Relaxed crystal structures

LaZn4 (Cmcm), relaxed in PBE:
{"group": "Cmcm", "cell": {"a": 6.31, "b": 10.339, "c": 6.09}, "sites": [["La", "4c", 0, 0.2324, 0.25], ["Zn", "4c", 0, 0.6499, 0.25], ["Zn", "4c", 0, 0.8909, 0.25], ["Zn", "8e", 0.2834, 0, 0]]}

LaZn2 (P6/mmm), relaxed in PBE:
{"group": "P6/mmm", "cell": {"a": 4.671, "c": 3.635}, "sites": [["La", "1a", 0, 0, 0], ["Zn", "2d", "1/3", "2/3", 0.5]]}

LaZn4 (I4/mmm), relaxed in PBE:
{"group": "I4/mmm", "cell": {"a": 4.401, "c": 10.261}, "sites": [["La", "2a", 0, 0, 0], ["Zn", "4d", 0, 0.5, 0.25], ["Zn", "4e", 0, 0, 0.3797]]}

La2Zn7 (Cmcm), relaxed in PBE:
{"group": "Cmcm", "cell": {"a": 9.311, "b": 5.451, "c": 13.991}, "sites": [["La", "8f", 0, 0.1588, 0.1159], ["Zn", "16h", 0.3337, 0.1556, 0.0783], ["Zn", "4c", 0, 0.655, 0.25], ["Zn", "8g", 0.2491, 0.4053, 0.25]]}

LaZn2 (Fd-3m), relaxed in PBE:
{"group": "Fd-3m", "origin": 2, "cell": {"a": 8.005}, "sites": [["La", "8a", 0.125, 0.125, 0.125], ["Zn", "16d", 0.5, 0.5, 0.5]]}

LaZn3 (Cmcm), relaxed in PBE:
{"group": "Cmcm", "cell": {"a": 4.253, "b": 18.348, "c": 4.405}, "sites": [["La", "4c", 0, 0.1112, 0.25], ["Zn", "4c", 0, 0.3272, 0.25], ["Zn", "4c", 0, 0.4663, 0.25], ["Zn", "4c", 0, 0.749, 0.25]]}

La3Zn8 (Immm), relaxed in PBE:
{"group": "Immm", "cell": {"a": 4.126, "b": 4.451, "c": 26.468}, "sites": [["La", "2a", 0, 0, 0], ["La", "4j", 0.5, 0, 0.349], ["Zn", "4i", 0, 0, 0.4503], ["Zn", "4j", 0.5, 0, 0.0979], ["Zn", "4j", 0.5, 0, 0.1948], ["Zn", "4i", 0, 0, 0.2519]]}

La5Zn14 (Cmmm), relaxed in PBE:
{"group": "Cmmm", "cell": {"a": 4.419, "b": 44.777, "c": 4.197}, "sites": [["La", "2a", 0, 0, 0], ["La", "4i", 0, 0.4105, 0], ["La", "4j", 0, 0.2043, 0.5], ["Zn", "4j", 0, 0.4707, 0.5], ["Zn", "4j", 0, 0.0577, 0.5], ["Zn", "4j", 0, 0.1148, 0.5], ["Zn", "4i", 0, 0.1477, 0], ["Zn", "4j", 0, 0.3539, 0.5], ["Zn", "4i", 0, 0.321, 0], ["Zn", "4i", 0, 0.2638, 0]]}
